Relaxed point defects in CaBi4O9 (P2/c)

Each is one defect in a periodic cell, named by the atoms that it adds and removes. Nearby atoms may have rearranged, and its site needn't be the most stable one. Unless it was free, the lattice is the bulk crystal's, which may come from another functional.

Bi in place of one Ca atom (Bi41Ca9O90, charge +1), relaxed in r2SCAN:
140
Lattice="9.1484 0 8.7618 7.3485 5.7123 -8.7238 -8.2485 11.4245 -0.019" pbc="T T T"
Bi 3.031 10.022 -7.485
O 7.537 6.116 -7.23
Bi 5.51 7.042 -6.545
O 1.363 13.872 -6.538
O 3.481 6.116 -5.86
O 3.468 11.817 -5.901
O 3.808 9.005 -5.567
O 3.8 14.701 -5.57
Bi -0.249 15.643 -5.61
O 6.234 5.437 -4.807
Bi 2.36 7.444 -4.778
O 6.466 8.471 -4.826
Bi 2.378 13.123 -4.792
O -1.773 14.179 -4.846
O 6.268 11.165 -4.739
O 1.078 5.973 -3.989
O 1.079 11.677 -3.965
Bi 4.954 3.987 -3.925
O 9.332 5.961 -3.949
O 0.859 8.679 -3.876
O 9.114 8.658 -3.875
Bi 4.96 9.729 -3.912
O 0.863 14.368 -3.889
Bi 4.964 15.424 -3.925
O 3.54 2.417 -3.154
Bi -0.64 7.143 -3.112
Bi 7.638 7.127 -3.065
O 3.536 8.151 -3.145
Bi -0.632 12.825 -3.094
Bi 7.618 12.845 -3.098
O 3.528 13.852 -3.145
O 3.879 5.318 -2.833
O 12.109 5.309 -2.812
O 3.851 11.039 -2.83
O 5.96 3.246 -2.172
Ca 10.083 4.333 -2.163
Ca 1.844 4.353 -2.195
O -2.293 8.956 -2.188
O 5.968 8.973 -2.174
Ca 10.084 10.048 -2.168
Ca 1.827 10.062 -2.163
O 5.955 14.673 -2.168
O -0.184 5.327 -1.541
O 8.054 5.305 -1.518
O -0.203 11.03 -1.517
O 8.062 11.027 -1.512
Bi 12.528 7.127 -1.264
Bi -3.938 12.842 -1.269
Bi 4.298 12.831 -1.257
O 0.134 2.437 -1.224
Bi 4.303 7.141 -1.237
O 0.127 8.14 -1.206
O 8.389 8.136 -1.194
O 0.137 13.848 -1.21
O 8.38 13.844 -1.194
O 2.814 2.962 -0.487
Bi -1.289 4.018 -0.458
O -5.456 8.653 -0.49
O 2.8 8.664 -0.468
O 11.052 8.66 -0.457
O 2.802 14.37 -0.47
Bi 6.952 4 -0.418
O 2.597 5.967 -0.377
O 10.833 5.962 -0.379
Bi -1.302 9.71 -0.431
Bi 6.96 9.721 -0.415
O -5.658 11.682 -0.405
O 2.588 11.678 -0.38
Bi 6.965 15.413 -0.419
O 10.85 11.666 -0.349
Bi 1.31 1.729 0.409
O -2.596 5.452 0.373
O 5.656 5.462 0.393
Bi 1.293 7.42 0.437
O -2.598 11.166 0.386
O 5.655 11.171 0.397
Bi 1.287 13.125 0.438
O 5.453 2.759 0.494
O 13.936 5.437 0.485
Bi 9.549 7.418 0.456
O -2.808 8.466 0.475
O 5.455 8.474 0.486
O 13.704 8.469 0.497
Bi 9.54 13.118 0.452
O 5.442 14.18 0.485
O -0.14 3.29 1.2
O 8.12 3.287 1.226
O -0.141 8.991 1.214
O 8.124 8.995 1.225
O 8.117 14.692 1.23
Bi 12.167 4.222 1.269
Bi 3.954 4.296 1.263
Bi -4.302 9.998 1.25
Bi 3.948 9.998 1.267
O 0.199 6.107 1.536
O 8.433 11.812 1.548
O 8.448 6.113 1.557
O 0.198 11.822 1.55
O 2.27 2.454 2.184
Ca -1.839 7.078 2.179
Ca 6.414 7.083 2.198
O 2.282 8.176 2.192
O 10.55 8.172 2.209
Ca -1.843 12.784 2.187
Ca 6.406 12.782 2.199
O 2.305 13.883 2.177
O 4.382 6.11 2.842
O -3.878 11.817 2.828
O 4.377 11.814 2.844
Bi 0.641 4.313 3.112
Bi 8.865 4.295 3.131
Bi 0.623 9.994 3.117
Bi 8.865 10.006 3.134
O 4.698 3.28 3.169
O 4.706 8.994 3.167
O 4.703 14.693 3.167
Bi 3.269 1.704 3.94
O 7.367 2.76 3.91
Bi 3.279 7.418 3.941
O -0.883 8.466 3.895
O 7.369 8.476 3.908
Bi 3.277 13.119 3.945
O 7.161 5.46 3.994
O -1.085 11.167 3.99
O 7.161 11.171 4.002
O 1.968 5.959 4.738
Bi 5.86 4.008 4.809
Bi 5.862 9.714 4.816
O 1.971 11.668 4.754
O 10.022 2.944 4.861
O 1.769 8.653 4.854
Bi 8.514 1.423 5.632
O 4.428 2.426 5.59
O 4.434 8.14 5.589
O 4.759 5.319 5.903
O 4.764 11.022 5.917
O 6.85 3.256 6.569
Ca 2.73 10.051 6.558
O 0.694 11.027 7.21
Bi 5.198 7.139 7.489
